Relaxed structures from a DFT study of SiHBr3 adsorbed on Mo/Si-terminated tetragonal MoSi2(110)

They can include metastable forms and reference structures, such as a clean host or a free molecule. Learned potentials proposed many of the starting structures, and made any amorphous part.

A slab (Br3HMo28Si57), relaxed in rev-vdW-DF2 with the first 42 atoms held:
89
Lattice="12.0174 0 0 -6.0044 10.4182 0 0 0 25" pbc="T T F"
Si 10.746 0.245 6
Mo 8.155 0.744 6
Si 5.564 1.243 6
Si 3.021 1.733 6
Mo 0.43 2.232 6
Si 9.857 2.732 6
Si 7.314 3.222 6
Mo 4.723 3.721 6
Si 2.132 4.22 6
Si -0.411 4.71 6
Mo -3.002 5.209 6
Si 6.424 5.708 6
Si 3.881 6.198 6
Mo 1.29 6.697 6
Si -1.301 7.197 6
Si -3.844 7.686 6
Mo 5.583 8.186 6
Si 2.992 8.685 6
Si 0.449 9.175 6
Mo -2.142 9.674 6
Si -4.733 10.173 6
Mo 0 0 8.274
Si 9.426 0.499 8.274
Si 6.884 0.989 8.274
Mo 4.293 1.488 8.274
Si 1.702 1.988 8.274
Si -0.841 2.477 8.274
Mo 8.585 2.977 8.274
Si 5.994 3.476 8.274
Si 3.451 3.966 8.274
Mo 0.86 4.465 8.274
Si -1.731 4.964 8.274
Si 7.744 5.454 8.274
Mo 5.153 5.953 8.274
Si 2.562 6.452 8.274
Si 0.019 6.942 8.274
Mo -2.572 7.441 8.274
Si 6.854 7.941 8.274
Si 4.312 8.431 8.274
Mo 1.721 8.93 8.274
Si -0.871 9.429 8.274
Si -3.413 9.919 8.274
Mo 8.155 0.73 10.523
Mo 0.424 2.232 10.51
Mo 4.717 3.716 10.52
Mo -3.005 5.217 10.521
Mo 1.293 6.707 10.521
Mo 5.582 8.189 10.511
Si 10.745 0.245 10.569
Si 5.557 1.238 10.578
Si 3.014 1.738 10.571
Si 9.855 2.731 10.559
Si 7.311 3.221 10.555
Si 2.13 4.219 10.567
Si -0.415 4.71 10.56
Si 6.426 5.71 10.566
Si 3.88 6.199 10.561
Si -1.308 7.203 10.577
Si -3.851 7.685 10.573
Si 2.999 8.682 10.57
Si 0.448 9.175 10.604
Mo -2.144 9.675 10.55
Si -4.734 10.175 10.562
Mo 0.008 0.007 12.722
Mo 8.578 2.967 12.704
Mo 0.853 4.473 12.713
Mo 5.147 5.952 12.711
Si 9.42 0.522 12.817
Si 6.903 0.996 12.782
Mo 4.291 1.521 12.768
Si 1.67 2.003 12.807
Si -0.822 2.474 12.82
Si 5.984 3.506 12.808
Si 3.472 3.99 12.819
Si -1.756 4.928 12.81
Si 7.759 5.425 12.819
Si 2.543 6.424 12.814
Si 0.034 6.936 12.779
Mo -2.585 7.41 12.773
Si 6.813 7.939 12.817
Si 4.346 8.434 12.824
Mo 1.747 8.924 12.779
Si -3.397 9.916 12.797
Si -0.876 9.426 13.05
Br 4.457 1.388 15.456
Br -2.379 7.459 15.462
Br 1.597 8.951 15.496
Si -0.824 9.414 15.493
H -0.866 9.425 16.991

A slab (Br3HMo28Si57), relaxed in rev-vdW-DF2 with the first 42 atoms held:
89
Lattice="12.0174 0 0 -6.0044 10.4182 0 0 0 25" pbc="T T F"
Si 10.746 0.245 6
Mo 8.155 0.744 6
Si 5.564 1.243 6
Si 3.021 1.733 6
Mo 0.43 2.232 6
Si 9.857 2.732 6
Si 7.314 3.222 6
Mo 4.723 3.721 6
Si 2.132 4.22 6
Si -0.411 4.71 6
Mo -3.002 5.209 6
Si 6.424 5.708 6
Si 3.881 6.198 6
Mo 1.29 6.697 6
Si -1.301 7.197 6
Si -3.844 7.686 6
Mo 5.583 8.186 6
Si 2.992 8.685 6
Si 0.449 9.175 6
Mo -2.142 9.674 6
Si -4.733 10.173 6
Mo 0 0 8.274
Si 9.426 0.499 8.274
Si 6.884 0.989 8.274
Mo 4.293 1.488 8.274
Si 1.702 1.988 8.274
Si -0.841 2.477 8.274
Mo 8.585 2.977 8.274
Si 5.994 3.476 8.274
Si 3.451 3.966 8.274
Mo 0.86 4.465 8.274
Si -1.731 4.964 8.274
Si 7.744 5.454 8.274
Mo 5.153 5.953 8.274
Si 2.562 6.452 8.274
Si 0.019 6.942 8.274
Mo -2.572 7.441 8.274
Si 6.854 7.941 8.274
Si 4.312 8.431 8.274
Mo 1.721 8.93 8.274
Si -0.871 9.429 8.274
Si -3.413 9.919 8.274
Mo 8.16 0.77 10.547
Mo 0.434 2.229 10.516
Mo 4.718 3.719 10.517
Si -0.388 4.704 10.534
Mo 9.013 5.201 10.519
Si 6.4 5.709 10.532
Mo 1.291 6.699 10.518
Mo 5.581 8.184 10.512
Mo -2.145 9.653 10.531
Si 10.749 0.246 10.573
Si 5.561 1.24 10.569
Si 3.019 1.724 10.568
Si 9.87 2.736 10.572
Si 7.301 3.23 10.572
Si 2.143 4.217 10.57
Si 3.87 6.203 10.565
Si -1.294 7.196 10.58
Si -3.849 7.684 10.578
Si 2.99 8.694 10.575
Si 0.451 9.179 10.578
Si -4.729 10.167 10.571
Mo 4.289 1.472 12.714
Mo 0.869 4.463 12.71
Si -1.645 4.957 12.71
Si 7.654 5.475 12.714
Mo 5.137 5.95 12.704
Mo 1.731 8.968 12.733
Mo 6.017 10.408 12.722
Si 9.43 0.49 12.843
Si 6.88 0.975 12.838
Si 1.681 1.989 12.837
Mo 8.602 3.061 12.818
Si 3.488 3.95 12.848
Si 2.52 6.467 12.842
Si 0.083 6.959 12.837
Mo -2.585 7.379 12.771
Si 6.804 7.952 12.823
Si 4.34 8.419 12.834
Si -3.377 9.901 12.848
Si -0.777 2.457 12.858
Si 5.928 3.476 12.862
Si -0.921 9.426 12.854
H 8.468 2.329 14.448
Si 8.784 4.013 15.071
Br -2.755 6.576 15.333
Br -1.504 3.368 16.395
Br 6.95 4.022 16.409

A slab (Br3HMo28Si57), relaxed in rev-vdW-DF2 with the first 42 atoms held:
89
Lattice="12.0174 0 0 -6.0044 10.4182 0 0 0 25" pbc="T T F"
Si 10.746 0.245 6
Mo 8.155 0.744 6
Si 5.564 1.243 6
Si 3.021 1.733 6
Mo 0.43 2.232 6
Si 9.857 2.732 6
Si 7.314 3.222 6
Mo 4.723 3.721 6
Si 2.132 4.22 6
Si -0.411 4.71 6
Mo -3.002 5.209 6
Si 6.424 5.708 6
Si 3.881 6.198 6
Mo 1.29 6.697 6
Si -1.301 7.197 6
Si -3.844 7.686 6
Mo 5.583 8.186 6
Si 2.992 8.685 6
Si 0.449 9.175 6
Mo -2.142 9.674 6
Si -4.733 10.173 6
Mo 0 0 8.274
Si 9.426 0.499 8.274
Si 6.884 0.989 8.274
Mo 4.293 1.488 8.274
Si 1.702 1.988 8.274
Si -0.841 2.477 8.274
Mo 8.585 2.977 8.274
Si 5.994 3.476 8.274
Si 3.451 3.966 8.274
Mo 0.86 4.465 8.274
Si -1.731 4.964 8.274
Si 7.744 5.454 8.274
Mo 5.153 5.953 8.274
Si 2.562 6.452 8.274
Si 0.019 6.942 8.274
Mo -2.572 7.441 8.274
Si 6.854 7.941 8.274
Si 4.312 8.431 8.274
Mo 1.721 8.93 8.274
Si -0.871 9.429 8.274
Si -3.413 9.919 8.274
Mo 8.147 0.722 10.544
Mo 0.431 2.228 10.51
Mo 4.727 3.723 10.51
Mo -2.997 5.224 10.531
Mo 1.304 6.713 10.53
Mo 5.583 8.185 10.527
Si 0.438 9.179 10.532
Mo -2.155 9.67 10.516
Si 10.745 0.242 10.568
Si 5.565 1.251 10.568
Si 3.018 1.739 10.562
Si 9.855 2.728 10.564
Si 7.317 3.225 10.568
Si 2.138 4.215 10.562
Si -0.407 4.704 10.563
Si 6.431 5.705 10.574
Si 3.886 6.196 10.579
Si -1.304 7.201 10.567
Si -3.851 7.688 10.579
Si 2.998 8.677 10.561
Si -4.736 10.174 10.572
Mo 4.287 1.495 12.711
Mo 8.589 2.972 12.716
Mo 0.871 4.453 12.712
Mo 5.167 5.948 12.724
Mo 5.995 10.412 12.722
Si 9.41 0.521 12.83
Si 1.675 1.962 12.825
Si -0.809 2.479 12.815
Si 5.976 3.485 12.825
Si 3.482 3.975 12.814
Si -1.755 4.923 12.82
Si 0.041 6.868 12.766
Mo -2.508 7.458 12.776
Si 6.851 7.931 12.845
Si 4.345 8.412 12.84
Mo 1.668 8.902 12.837
Si -0.89 9.494 12.751
Si -3.403 9.942 12.829
Si 6.904 1.031 12.867
Si 7.796 5.462 12.86
Si 2.558 6.42 12.868
H 2.353 9.222 14.458
Si 0.77 8.609 15.12
Br -1.652 7.595 15.336
Br 6.303 0.064 16.333
Br 1.724 7.191 16.6
